Relaxed structures: amorphous Ge40Sb30Te30

A learned potential made each cell by melting and quenching, and DFT then relaxed it at 0 K.

A cell of the glass, with its volume free (Ge40Sb30Te30), relaxed in r2SCAN+rVV10:
100
Lattice="14.3573 0 0 0 14.3573 0 0 0 14.3573" pbc="T T T"
Te 5.814 2.414 0.18
Sb 3.513 12.852 0.29
Te 2.956 5.852 0.359
Te 6.521 13.342 0.719
Sb 1.513 1.816 0.82
Ge 11.147 6.083 0.824
Te 0.735 11.69 1.17
Sb 8.956 3.058 1.312
Ge 3.653 3.463 1.265
Sb 11.809 3.478 1.289
Te 4.617 9.786 1.546
Te 11.691 10.262 1.642
Sb 9.916 12.908 1.75
Ge 6.221 6.036 2.247
Ge 9.37 9.097 2.186
Sb 12.182 0.202 2.483
Ge 6.208 11.572 2.609
Te 3.722 0.489 2.828
Ge 8.499 5.248 2.88
Sb 0.502 5.468 2.981
Te 8.58 0.987 3.208
Sb 1.954 9.191 3.212
Ge 4.713 4.315 3.332
Ge 10.283 7.002 3.256
Ge 13.915 12.693 3.261
Ge 5.792 8.194 3.356
Te 0.398 2.751 3.667
Ge 7.668 9.952 3.898
Ge 12.698 10.658 4.091
Ge 4.617 12.752 4.194
Ge 2.846 5.616 4.407
Ge 14.163 8.771 4.744
Sb 12.789 6.449 4.762
Sb 6.146 2.599 4.857
Te 11.727 3.375 4.93
Ge 1.062 13.531 5.012
Ge 7.737 4.745 5.15
Sb 11.07 0.587 5.152
Sb 3.845 7.949 5.172
Te 2.583 11.273 5.172
Ge 2.777 1.068 5.335
Te 9.201 12.219 5.282
Ge 9.814 8.041 5.63
Ge 10.981 10.336 5.823
Sb 7.367 8.847 6.434
Ge 0.659 2.49 6.532
Ge 9.759 4.132 6.452
Ge 6.241 6.228 6.529
Te 4.857 13.915 6.502
Te 2.306 4.733 6.836
Te 13.492 13.944 6.754
Te 0.502 8.855 7.299
Ge 14.329 6.222 7.416
Sb 5.312 3.654 7.595
Te 9.016 1.907 7.676
Sb 10.614 6.531 7.82
Sb 8.104 12.489 7.945
Sb 12.364 11.009 8.082
Te 12.941 3.081 8.613
Te 2.05 0.735 8.656
Ge 8.472 9.909 8.662
Te 4.693 10.262 8.692
Sb 7.901 6.157 8.764
Ge 10.807 9.082 9.073
Ge 10.512 12.844 9.162
Ge 4.271 1.968 9.514
Sb 7.494 3.403 9.558
Te 4.441 5.857 9.606
Ge 10.935 0.933 9.823
Ge 0.388 6.096 9.956
Sb 3.678 12.468 10.172
Ge 0.312 1.876 10.309
Ge 6.668 9.595 10.309
Te 5.864 14.323 10.377
Te 0.103 11.778 10.583
Sb 11.022 4.456 10.759
Te 1.96 8.037 10.853
Ge 13.184 14.216 10.948
Ge 6.921 7.22 11.032
Ge 1.39 4.023 11.067
Ge 3.854 3.823 11.213
Ge 12.693 6.453 11.228
Ge 11.49 8.57 11.35
Te 10.044 11.751 11.661
Te 9.218 1.312 12.021
Ge 9.151 8.028 12.188
Sb 7.031 11.342 12.387
Te 3.986 10.887 12.537
Sb 6.158 4.341 12.556
Sb 13.061 10.405 12.653
Te 2.726 0.551 12.845
Sb 12.116 2.679 12.822
Te 9.375 5.566 13.184
Sb 0.992 8.671 13.44
Sb 0.325 3.929 13.475
Ge 10.366 13.742 13.468
Te 13.029 14.022 13.612
Sb 13.461 6.513 13.764
Sb 5.571 6.749 14.06
Sb 7.868 9.083 14.246

A cell of the glass, with its volume free (Ge40Sb30Te30), relaxed in r2SCAN+rVV10:
100
Lattice="14.4583 0 0 0 14.4583 0 0 0 14.4583" pbc="T T T"
Te 10.81 7.187 0.129
Te 0.446 6.884 0.177
Sb 5.208 14.007 0.202
Te 4.869 8.956 0.268
Sb 11.782 10.394 0.281
Sb 8.957 2.598 0.399
Sb 6.109 3.698 0.435
Te 11.984 13.279 0.423
Te 11.801 3.348 0.489
Te 8.407 8.547 0.542
Te 2.778 3.454 0.588
Te 6.947 12.132 1.465
Sb 14.338 9.669 1.611
Sb 2.664 13.532 1.62
Ge 5.953 1.442 1.894
Ge 2.384 6.001 1.867
Te 8.456 5.352 2.558
Sb 5.662 5.784 2.617
Sb 1.996 1.661 2.88
Te 8.36 1.343 3.033
Te 9.977 11.878 3.143
Te 14.092 12.144 3.232
Ge 10.81 14.402 3.359
Te 12.389 8.487 3.547
Ge 4.522 1.891 3.806
Te 0.85 4.768 3.831
Ge 5.858 11.52 3.784
Ge 3.661 12.637 3.893
Te 2.155 8.84 4.09
Te 11.374 3.82 4.35
Sb 5.918 8.88 4.353
Ge 12.001 10.881 4.49
Te 8.771 8.884 4.58
Ge 1.74 11.344 4.75
Ge 8.632 4.067 4.944
Sb 5.406 4.121 4.982
Sb 14.27 0.459 5.168
Ge 4.751 14.398 5.234
Sb 7.151 13.318 5.389
Ge 2.902 4.841 5.543
Ge 13.964 6.57 5.749
Ge 8.777 6.579 5.869
Te 10.395 0.06 6.031
Ge 12.154 1.962 6.028
Sb 11.334 6.572 6.744
Ge 1.123 8.396 6.709
Sb 3.512 7.112 6.845
Ge 11.642 11.054 7.003
Ge 1.47 1.186 7.067
Sb 5.692 9.386 7.228
Ge 1.334 11.049 7.181
Ge 3.631 0.145 7.325
Ge 1.828 3.578 7.342
Sb 13.751 12.838 7.376
Ge 14.234 4.883 7.605
Ge 7.064 11.839 7.641
Ge 7.731 7.697 7.799
Te 6.97 2.268 7.967
Ge 12.56 3.192 8.097
Te 3.607 12.129 8.127
Ge 9.478 11.534 8.192
Sb 12.007 8.762 8.44
Sb 10.446 4.695 8.763
Ge 9.418 9.177 8.915
Ge 0.451 0.2 9.07
Sb 4.724 1.549 9.377
Ge 3.068 3.674 9.418
Te 10.385 0.59 9.509
Te 6.846 5.81 9.521
Sb 3.756 6.268 9.624
Ge 13.685 2.063 9.963
Ge 14.311 5.559 9.986
Te 1.136 7.805 10.104
Te 6.837 12.935 10.164
Ge 9.675 12.613 10.489
Te 5.038 9.335 10.635
Ge 11.977 5.585 10.847
Sb 12.782 11.89 10.756
Ge 1.03 3.584 10.859
Sb 1.203 11.349 10.863
Sb 2.294 13.99 10.878
Sb 7.837 1.482 11.047
Ge 8.981 8.714 11.272
Ge 11.919 1.357 11.482
Ge 6.819 7.554 11.489
Ge 11.085 7.656 11.989
Te 8.819 4.063 12.093
Te 5.342 2.42 12.318
Ge 11.39 3.618 12.339
Sb 13.067 9.463 12.323
Ge 12.937 13.862 12.591
Te 3.803 5.644 12.726
Sb 5.807 11.009 12.811
Sb 2.491 8.192 12.97
Sb 8.77 10.666 13.063
Sb 0.929 0.121 13.345
Sb 0.452 3.024 13.402
Te 8.77 0.102 13.453
Te 1.571 11.245 13.708
Ge 6.192 6.735 13.802

A cell of the glass, with its volume free (Ge40Sb30Te30), relaxed in r2SCAN+rVV10:
100
Lattice="14.5582 0 0 0 14.5582 0 0 0 14.5582" pbc="T T T"
Sb 14.271 3.246 0.071
Ge 8.249 13.038 0.263
Sb 11.685 1.892 0.474
Sb 10.15 4.336 0.529
Te 13.528 6.345 0.453
Sb 4.012 14.112 0.525
Ge 3.333 7.586 0.571
Ge 10.805 9.973 0.638
Ge 7.445 4.394 0.769
Te 4.37 10.105 1.119
Sb 5.613 2.4 1.222
Sb 8.245 10.582 1.368
Sb 8.724 0.733 1.574
Sb 12.93 9.029 2.024
Te 7.468 6.567 2.21
Ge 4.122 4.307 2.261
Te 1.5 1.453 2.449
Sb 12.673 13.556 2.499
Ge 4.768 6.679 2.651
Sb 5.362 12.954 2.812
Ge 10.877 5.049 2.99
Te 1.446 11.28 3.043
Te 1.491 6.936 3.22
Te 13.229 3.817 3.355
Sb 6.529 1.009 3.541
Ge 11.366 7.449 3.521
Sb 10.046 13.964 3.676
Ge 2.52 3.417 3.902
Te 12.885 11.178 4.134
Te 9.299 8.777 4.417
Ge 2.07 0.035 4.581
Ge 3.326 12.363 4.622
Ge 1.524 9.209 4.848
Ge 9.662 4.084 4.895
Ge 10.408 1.69 5.083
Ge 0.896 5.026 5.069
Ge 4.689 7.052 5.182
Sb 7.034 4.202 5.306
Ge 12.767 2.246 5.478
Te 3.835 1.796 5.584
Te 4.134 9.592 5.588
Te 14.152 0.011 5.694
Te 12.848 6.866 5.655
Ge 10.995 10.24 5.738
Sb 7.173 11.103 6.093
Te 6.875 6.682 6.591
Te 5.812 13.476 6.63
Ge 10.985 5.168 6.793
Te 2.811 6.091 6.873
Te 9.712 12.219 6.895
Sb 9.146 0.923 7.339
Ge 12.415 8.944 7.441
Te 0.148 10.444 7.423
Sb 12.928 3.604 7.79
Te 7.585 3.2 7.899
Sb 1.339 2.27 8.23
Sb 2.647 14.213 8.307
Sb 3.825 3.833 8.471
Te 9.937 6.794 8.576
Te 6.781 9.86 8.596
Sb 13.005 12.437 8.56
Sb 11.468 1.445 8.995
Ge 6.952 14.303 8.955
Te 0.149 6.609 9.058
Sb 11.02 10.508 9.491
Te 4.627 0.878 9.901
Ge 12.219 6.812 10
Ge 7.239 12.024 10.003
Sb 2.576 9.202 10.457
Te 4.814 7.384 10.649
Ge 0.534 2.066 10.785
Ge 1.976 13.265 10.759
Ge 3.465 5.034 10.867
Sb 10.063 2.996 10.959
Ge 9.369 11.669 11.197
Sb 14.026 12.408 11.216
Ge 1.147 5.821 11.363
Sb 12.702 9.062 11.386
Ge 11.977 4.823 11.466
Ge 13.395 0.404 11.633
Sb 8.72 9.028 11.58
Ge 3.351 11.442 11.817
Ge 5.772 11.701 11.949
Ge 14.205 3.982 12.052
Te 7.408 0.794 12.209
Sb 2.504 0.917 12.248
Ge 11.149 1.066 12.526
Ge 4.581 3.555 12.683
Te 6.847 5.238 12.843
Te 1.346 8.08 12.773
Ge 9.522 13.691 12.755
Ge 10.761 8.539 13.152
Ge 5.294 7.418 13.363
Ge 11.421 6.147 13.514
Sb 6.758 9.708 13.505
Ge 6.146 13.482 13.591
Te 0.138 0.355 13.996
Sb 2.442 11.68 14.371
Te 2.845 4.653 14.486
Te 12.078 12.201 14.554

A cell of the glass, with its volume free (Ge40Sb30Te30), relaxed in r2SCAN+rVV10:
100
Lattice="14.4314 0 0 0 14.4314 0 0 0 14.4314" pbc="T T T"
Te 12.867 11.143 0.093
Te 13.303 0.269 0.218
Ge 5.516 3.539 0.637
Sb 1.043 7.763 0.607
Sb 12.08 4.849 0.651
Ge 6.179 6.089 0.846
Te 6.159 13.507 1.308
Sb 0.874 2.583 1.352
Sb 11.394 7.535 1.706
Te 4.114 7.421 1.763
Ge 3.334 10.987 1.808
Ge 7.363 9.704 2.068
Ge 8.668 0.279 2.244
Te 9.755 10.607 2.334
Te 2.423 13.421 2.3
Ge 1.232 9.73 2.484
Te 3.3 3.484 2.601
Sb 9.532 3.982 2.55
Te 11.254 1.737 2.903
Te 7.763 7.175 2.946
Ge 1.801 5.786 3.085
Sb 13.992 11.956 3.169
Ge 4.718 0.209 3.33
Ge 5.343 10.597 3.317
Te 13.911 4.151 3.379
Te 7.238 2.333 3.64
Te 13.307 8.006 3.877
Ge 5.248 6.321 4.067
Te 9.065 13.12 4.445
Te 14.126 0.202 4.621
Te 10.532 5.656 4.898
Ge 4.903 8.705 4.855
Sb 12.175 10.408 4.947
Te 2.285 9.197 5.017
Te 5.141 12.56 5.049
Sb 1.503 12.278 5.314
Ge 8.572 0.988 5.526
Sb 10.949 2.164 5.687
Sb 1.433 3.196 5.743
Te 2.338 5.868 5.803
Te 4.396 2.65 6.346
Sb 12.039 14.025 6.411
Ge 11.905 4.955 6.997
Sb 6.034 5.205 7.029
Ge 6.045 9.197 7.061
Te 13.95 11.065 7.135
Te 8.071 7.421 7.199
Sb 7.135 11.701 7.414
Ge 7.575 1.114 7.731
Ge 13.928 3.633 7.689
Te 9.795 10.679 7.794
Sb 4.974 0.494 8.044
Ge 7.834 3.542 8.121
Te 12.475 7.529 8.1
Sb 13.323 1.125 8.558
Ge 10.164 4.125 8.585
Sb 0.915 8.389 8.652
Sb 1.826 0.717 8.886
Sb 9.463 14.134 9.051
Sb 4.471 8.93 9.215
Ge 10.882 1.921 9.487
Sb 2.173 12.43 9.497
Ge 5.658 11.266 9.743
Sb 5.023 5.048 9.875
Ge 8.419 7.43 9.853
Ge 13.945 4.637 10.023
Ge 9.403 9.665 10.15
Te 1.634 6.116 10.303
Ge 5.315 1.701 10.384
Sb 12.421 12.553 10.401
Ge 12.253 6.449 10.513
Ge 9.945 5.563 10.585
Sb 7.27 3.489 10.742
Ge 6.088 7.329 10.677
Ge 0.552 9.437 11.174
Ge 7.557 10.903 11.191
Sb 2.864 2.388 11.345
Ge 4.211 12.615 11.26
Ge 8.086 13.312 11.355
Ge 11.249 10.376 11.587
Sb 14.207 2.65 11.842
Sb 0.459 12.059 11.766
Ge 12.821 8.458 11.866
Ge 5.878 14.32 11.91
Te 11.286 2.238 12.054
Ge 11.897 14.129 12.595
Sb 2.602 8.442 12.662
Te 4.13 4.573 13.064
Ge 10.055 5.142 13.127
Ge 6.574 7.488 13.163
Te 9.239 7.637 13.469
Sb 3.888 10.953 13.515
Te 2.729 0.609 13.588
Te 9.505 13.553 13.619
Sb 6.662 10.123 13.683
Sb 0.312 4.709 13.826
Ge 10.22 10.864 13.934
Ge 5.354 1.015 14.069
Te 8.366 3.355 14.174
Ge 13.041 8.531 14.311

A cell of the glass, with its volume free (Ge40Sb30Te30), relaxed in r2SCAN+rVV10:
100
Lattice="14.3509 0 0 0 14.3509 0 0 0 14.3509" pbc="T T T"
Te 9.587 10.377 0.016
Sb 11.889 14.075 0.13
Ge 12.426 7.312 0.369
Sb 0.228 5.545 0.451
Sb 3.464 10.65 0.631
Ge 7.029 10.329 0.696
Ge 6.43 4.096 0.924
Te 1.586 0.647 1.21
Ge 2.154 3.297 1.309
Sb 5.522 0.145 1.427
Ge 10.187 3.707 1.394
Ge 8.446 5.622 1.476
Te 1.688 7.655 1.85
Te 6.573 8.159 2.046
Sb 12.618 11.141 1.996
Ge 6.783 12.271 2.235
Ge 4.392 3.791 2.421
Te 13.249 1.663 2.709
Sb 12.473 4.508 2.733
Te 11.21 7.39 2.733
Te 0.886 11.944 2.696
Te 8.905 1.77 2.772
Ge 10.601 13.922 3.141
Ge 13.186 9.019 3.75
Ge 4.512 9.025 3.843
Te 8.768 12.013 3.845
Sb 5.276 1.705 3.919
Te 4.766 11.907 3.94
Sb 4.067 5.838 4.143
Te 7.903 5.505 4.151
Ge 8.349 8.266 4.311
Te 1.259 5.375 4.644
Te 2.58 1.122 4.796
Sb 13.511 0.627 5.311
Ge 11.629 4.25 5.311
Ge 0.575 11.408 5.322
Te 11.674 10.714 5.368
Sb 9.303 2.877 5.475
Te 2.302 9.242 5.689
Te 10.743 0.227 5.865
Te 6.143 8.688 6.015
Ge 2.251 13.166 6.235
Sb 5.112 4.461 6.408
Sb 6.421 11.827 6.393
Sb 13.813 7.692 6.47
Sb 6.873 0.502 6.642
Ge 13.312 2.949 6.567
Ge 3.199 2.696 6.905
Ge 11.71 6.08 6.975
Ge 1.085 4.079 7.083
Te 9.725 7.821 7.095
Ge 7.616 6.178 7.476
Ge 4.065 12.19 7.607
Sb 12.35 9.887 7.981
Ge 1.126 6.33 8.11
Sb 3.888 6.529 8.132
Ge 2.586 10.313 8.07
Ge 4.84 1.267 8.249
Te 0.649 13.868 8.427
Te 8.94 3.983 8.52
Ge 0.303 11.22 8.505
Sb 10.273 12.197 8.829
Te 12.343 2.248 8.865
Te 8.251 0.219 9.153
Sb 7.841 10.699 9.17
Sb 11.45 4.899 9.41
Ge 4.354 13.56 9.578
Te 1.642 2.973 9.802
Te 6.812 7.016 10.014
Ge 3.648 4.727 10.117
Te 3.607 9.155 10.229
Sb 5.59 2.911 10.316
Ge 6.604 12.807 10.375
Te 0.269 6.45 10.68
Sb 10.964 8 10.772
Ge 2.238 14.294 10.787
Ge 0.04 10.622 10.866
Sb 7.79 4.631 11.3
Ge 11.069 12.262 11.37
Sb 8.391 9.035 11.52
Ge 1.397 8.712 11.563
Sb 12.91 14.226 11.744
Te 9.714 1.783 11.763
Ge 12.206 10.123 11.897
Ge 0.921 2.052 12.315
Ge 4.516 1.609 12.427
Sb 0.826 12.565 12.436
Sb 3.164 5.779 12.509
Ge 6.391 12.937 12.843
Te 13.112 3.659 12.931
Sb 5.487 10.275 12.888
Te 10.396 6.535 13.171
Ge 2.878 3.269 13.33
Sb 9.364 13.06 13.273
Te 5.889 5.892 13.384
Sb 6.854 1.807 13.873
Ge 11.108 2.259 13.92
Sb 3.439 13.404 13.946
Ge 1.331 9.243 14.082
Ge 13.179 9.664 14.179

A cell of the glass, with its volume free (Ge40Sb30Te30), relaxed in r2SCAN+rVV10:
100
Lattice="14.5734 0 0 0 14.5734 0 0 0 14.5734" pbc="T T T"
Ge 11.752 1.968 0.049
Ge 2.218 14.463 0.112
Te 14.239 10.192 0.187
Te 12.222 14.019 0.6
Ge 8.072 8.924 0.665
Sb 10.922 5.482 0.791
Ge 2.001 9.266 0.879
Sb 10.131 10.664 0.851
Sb 5.298 12.119 1.172
Te 9.93 3.003 1.679
Sb 3.98 1.012 1.796
Te 0.966 12.877 1.758
Te 5.83 5.332 2.042
Ge 9.265 7.236 2.009
Ge 2.994 11.183 2.136
Ge 6.588 10.063 2.24
Sb 2.629 3.567 2.304
Sb 1.558 7.068 2.345
Te 0.005 2.415 2.478
Sb 11.268 8.802 2.889
Te 8.667 13.747 2.927
Ge 4.012 6.744 3.336
Ge 7.813 6.121 3.618
Te 13.62 4.735 3.824
Ge 8.01 11.375 3.786
Ge 5.227 8.826 3.879
Te 13.383 11.955 4.03
Te 6.199 2.202 4.262
Te 11.759 1.108 4.568
Sb 0.951 8.813 4.638
Ge 9.911 10.186 4.762
Sb 3.323 10.534 4.769
Sb 2.882 13.54 4.817
Sb 9.525 4.477 4.909
Ge 7.425 14.545 5.124
Ge 6.854 7.639 5.29
Sb 0.095 14.144 5.361
Te 2.65 3.28 5.616
Ge 3.591 5.74 5.605
Sb 12.743 7.383 5.686
Te 6.378 12.158 5.677
Ge 0.007 3.735 6.126
Sb 11.662 11.694 6.235
Ge 8.853 8.588 6.322
Ge 10.289 6.561 6.407
Ge 12.214 2.823 6.539
Sb 7.274 3.565 6.524
Ge 10.636 14.296 6.507
Ge 1.819 7.138 6.593
Ge 5.834 5.911 6.722
Te 4.312 0.056 6.938
Ge 8.591 0.909 7.152
Ge 14.346 5.924 7.301
Ge 12.711 9.482 7.478
Te 0.602 10.412 7.593
Sb 14.096 13.263 8.019
Te 12.062 0.822 8.451
Te 4.275 10.908 8.609
Sb 7.948 9.456 8.69
Ge 10.796 6.09 8.762
Sb 3.257 7.666 8.78
Te 1.667 1.89 9.028
Sb 9.761 12.03 8.982
Sb 2.85 13.447 9.031
Te 9.728 3.684 9.235
Sb 6.151 6.95 9.203
Te 7.787 13.996 9.22
Te 5.706 2.782 9.42
Ge 13.209 5.922 9.527
Ge 9.956 8.124 9.832
Ge 11.914 9.653 9.831
Sb 2.011 9.875 10.089
Ge 7.317 4.757 10.235
Ge 3.364 3.323 10.46
Te 2.27 5.703 10.594
Sb 13.915 8.164 10.789
Sb 14.47 0.719 11.075
Sb 13.558 3.754 11.13
Te 4.555 14.348 11.155
Ge 10.964 3.695 11.561
Sb 6.643 10.896 11.694
Sb 10.69 11.692 11.701
Te 0.709 12.539 11.688
Ge 9.42 7.774 12.167
Te 10.169 1.359 12.537
Ge 12.257 13.99 12.476
Ge 3.051 13.027 12.824
Ge 3.172 2.725 12.889
Te 7.377 4.438 12.853
Ge 9.783 5.447 12.945
Sb 6.928 8.215 12.929
Ge 10.941 9.367 13.245
Te 3.409 8.777 13.297
Te 8.299 12.497 13.311
Ge 0.999 1.57 13.363
Ge 4.562 11.124 13.384
Sb 13.124 7.883 13.562
Te 5.357 1.815 14.081
Sb 14.02 3.669 14.161
Te 2.629 4.918 14.247
